Relaxed crystal structures

Ti3Ir (Pm-3n), no spin, relaxed in r2SCAN:
{"group": "Pm-3n", "cell": {"a": 4.996}, "sites": [["Ti", "6c", 0.25, 0, 0.5], ["Ir", "2a", 0, 0, 0]]}
